Relaxed structures: NaLiPo

In NaLiPo, one Po atom in 8 was replaced by P or Sb. All runs used one cell of 24 atoms, in which the atoms and the lattice relaxed.

NaLiPo (P4/nmm), relaxed in r2SCAN:
{"group": "P4/nmm", "origin": 2, "cell": {"a": 4.641, "c": 7.543}, "sites": [["Li", "2a", 0.25, 0.75, 0], ["Na", "2c", 0.25, 0.25, 0.3426], ["Po", "2c", 0.25, 0.25, 0.7708]]}

NaLiPo (P4/nmm), relaxed in PBEsol:
{"group": "P4/nmm", "origin": 2, "cell": {"a": 4.601, "c": 7.502}, "sites": [["Li", "2a", 0.25, 0.75, 0], ["Na", "2c", 0.25, 0.25, 0.3421], ["Po", "2c", 0.25, 0.25, 0.771]]}

P substituting for Po in NaLiPo (P4/nmm), 1 in 8, relaxed in r2SCAN:
{"group": "I4mm", "cell": {"a": 9.094, "c": 15.04}, "sites": [["Li", "8d", 0, 0.2304, 0.4946], ["Li", "8d", 0, 0.2471, 0.9983], ["Na", "2a", 0, 0, 0.1932], ["Na", "2a", 0, 0, 0.6734], ["Na", "4b", 0, 0.5, 0.1692], ["Na", "8c", 0.2353, 0.2353, 0.3299], ["P", "2a", 0, 0, 0.394], ["Po", "2a", 0, 0, 0.8818], ["Po", "4b", 0, 0.5, 0.3844], ["Po", "8c", 0.2498, 0.2498, 0.1149]]}

P substituting for Po in NaLiPo (P4/nmm), 1 in 8, relaxed in PBEsol:
{"group": "I4mm", "cell": {"a": 9.013, "c": 14.967}, "sites": [["Li", "8d", 0, 0.2303, 0.4943], ["Li", "8d", 0, 0.247, 0.9983], ["Na", "2a", 0, 0, 0.194], ["Na", "2a", 0, 0, 0.673], ["Na", "4b", 0, 0.5, 0.1691], ["Na", "8c", 0.2345, 0.2345, 0.3303], ["P", "2a", 0, 0, 0.394], ["Po", "2a", 0, 0, 0.8813], ["Po", "4b", 0, 0.5, 0.3848], ["Po", "8c", 0.2498, 0.2498, 0.1146]]}

Sb substituting for Po in NaLiPo (P4/nmm), 1 in 8, spin-polarized, relaxed in r2SCAN:
{"group": "I4mm", "cell": {"a": 9.168, "c": 15.315}, "sites": [["Li", "8d", 0, 0.2432, 0.5012], ["Li", "8d", 0, 0.2483, 0.9992], ["Na", "2a", 0, 0, 0.1786], ["Na", "2a", 0, 0, 0.6722], ["Na", "4b", 0, 0.5, 0.1718], ["Na", "8c", 0.2463, 0.2463, 0.3267], ["Po", "2a", 0, 0, 0.8835], ["Po", "4b", 0, 0.5, 0.385], ["Po", "8c", 0.2494, 0.2494, 0.1147], ["Sb", "2a", 0, 0, 0.385]]}

Sb substituting for Po in NaLiPo (P4/nmm), 1 in 8, spin-polarized, relaxed in PBEsol:
{"group": "I4mm", "cell": {"a": 9.082, "c": 15.215}, "sites": [["Li", "8d", 0, 0.243, 0.5009], ["Li", "8d", 0, 0.2484, 0.9993], ["Na", "2a", 0, 0, 0.1781], ["Na", "2a", 0, 0, 0.6714], ["Na", "4b", 0, 0.5, 0.1714], ["Na", "8c", 0.2463, 0.2463, 0.3275], ["Po", "2a", 0, 0, 0.8834], ["Po", "4b", 0, 0.5, 0.3853], ["Po", "8c", 0.2495, 0.2495, 0.1146], ["Sb", "2a", 0, 0, 0.3847]]}
